Relaxed point defects in CrNbI6 (R3)

Each is one defect in a periodic cell, named by the atoms that it adds and removes. Nearby atoms may have rearranged, and its site needn't be the most stable one. Unless it was free, the lattice is the bulk crystal's, which may come from another functional.

One Nb vacancy (Cr8I48Nb7, net moment 35 μB), relaxed in r2SCAN:
63
Lattice="-7.1936 12.2754 0.0195 7.2016 12.2802 -0.0108 7.2336 20.4604 -13.879" pbc="T T T"
Cr 7.231 24.709 -13.855
Cr 10.765 30.641 -13.872
Cr 3.757 30.659 -13.85
Nb 10.895 34.791 -13.866
Nb 3.599 34.81 -13.848
Cr 7.252 36.85 -13.848
Nb 7.268 41.016 -13.85
I 8.519 22.698 -12.262
I 4.962 24.463 -12.275
I 12.129 28.82 -12.289
I 8.695 30.608 -12.252
I 4.676 32.737 -12.267
I 11.867 32.737 -12.258
I 8.528 34.963 -12.275
I 4.978 36.725 -12.259
I 8.268 38.873 -12.255
I 8.243 26.498 -12.217
I 4.798 28.887 -12.217
I 1.37 30.596 -12.239
I 2.63 16.341 -8.541
I 6.031 18.589 -8.517
I 2.302 20.342 -8.525
I -0.982 22.489 -8.51
I 6.194 22.485 -8.522
I 2.423 24.736 -8.492
I 9.612 24.732 -8.493
I -1.291 26.499 -8.497
I 5.906 26.476 -8.536
I 2.661 28.637 -8.509
I 6 30.882 -8.527
I 2.319 32.679 -8.493
Cr 3.634 14.367 -6.902
Nb 3.636 18.509 -6.932
Cr 0.025 20.479 -6.915
Cr 7.229 20.497 -6.918
Nb 0.042 24.647 -6.895
Nb 7.256 24.639 -6.923
Cr 3.658 26.631 -6.893
Nb 3.621 30.781 -6.905
I 4.856 12.454 -5.317
I 1.35 14.254 -5.318
I 4.661 16.358 -5.305
I 1.255 18.577 -5.334
I 8.48 18.61 -5.322
I -2.227 20.342 -5.28
I 4.957 20.33 -5.308
I 1.059 22.479 -5.304
I 8.189 22.507 -5.284
I 4.874 24.745 -5.298
I 1.362 26.501 -5.295
I 4.664 28.636 -5.296
I 2.54 8.402 -1.662
I -1.035 6.009 -1.635
I -1.433 10.204 -1.626
I -4.628 12.285 -1.556
I 2.598 12.255 -1.571
I -1.26 14.52 -1.555
I 5.949 14.497 -1.569
I 2.285 16.261 -1.564
I -0.983 18.417 -1.558
I 2.366 20.643 -1.553
I -1.263 22.438 -1.551
I -4.915 16.301 -1.534
